Relaxed structures: Fm-3m CoSi2(111) on P-3m1 Co2AlSi2(0001)

1 cell of CoSi2(111) on 1 of Co2AlSi2(0001), with [1-10] along [11-20]; the film is strained by +3.5% and +3.5% in the plane and −1.9% along its normal. The learned potential PET-MAD placed the film on the substrate, for up to three pairs of terminations. DFT then relaxed up to 6 Å on each side of the interface, with the rest of the substrate held and the rest of the film rigid, and the same atoms of each slab alone.

The interface (3 Al, 10 Co and 14 Si atoms), relaxed in r2SCAN+rVV10:
27
Lattice="3.8839 0 0 -1.9419 3.3635 0 0 0 38.4" pbc="T T F"
Si 0 2.247 7.335
Co 1.943 1.126 8.078
Al 0 0.006 8.747
Co 0 2.248 9.622
Si 1.942 1.126 10.413
Si -0.001 2.244 11.849
Co 1.942 1.121 12.685
Al 0 0 13.426
Co 0 2.242 14.168
Si 1.946 1.121 15.018
Si 0.005 2.242 16.412
Co 1.945 1.121 17.26
Al 0.004 0 18.001
Co 0.006 2.243 18.763
Si 1.946 1.122 19.575
Si -0.002 2.236 21.014
Co 1.91 1.1 21.857
Si 1.933 3.358 22.355
Si 2.624 1.509 24.012
Co 0.71 0.404 24.502
Si 0.679 2.631 25.316
Si 0.622 0.368 26.861
Co 0.618 2.609 27.562
Si 2.564 1.49 28.279
Si 0.625 2.607 29.872
Co 2.567 1.483 30.56
Si 0.622 0.365 31.141

The strained slab of Fm-3m CoSi2(111) alone (4 Co and 8 Si atoms), relaxed in r2SCAN+rVV10:
12
Lattice="3.8839 0 0 -1.9419 3.3635 0 0 0 24" pbc="T T F"
Si 0.68 2.633 6.962
Co 2.624 1.511 7.537
Si 0.679 0.392 8.205
Si 2.635 1.505 9.8
Co 0.69 0.386 10.507
Si 0.69 2.628 11.179
Si 0.687 0.389 12.794
Co 0.683 2.63 13.495
Si 2.629 1.511 14.211
Si 0.69 2.628 15.804
Co 2.632 1.504 16.492
Si 0.687 0.387 17.073
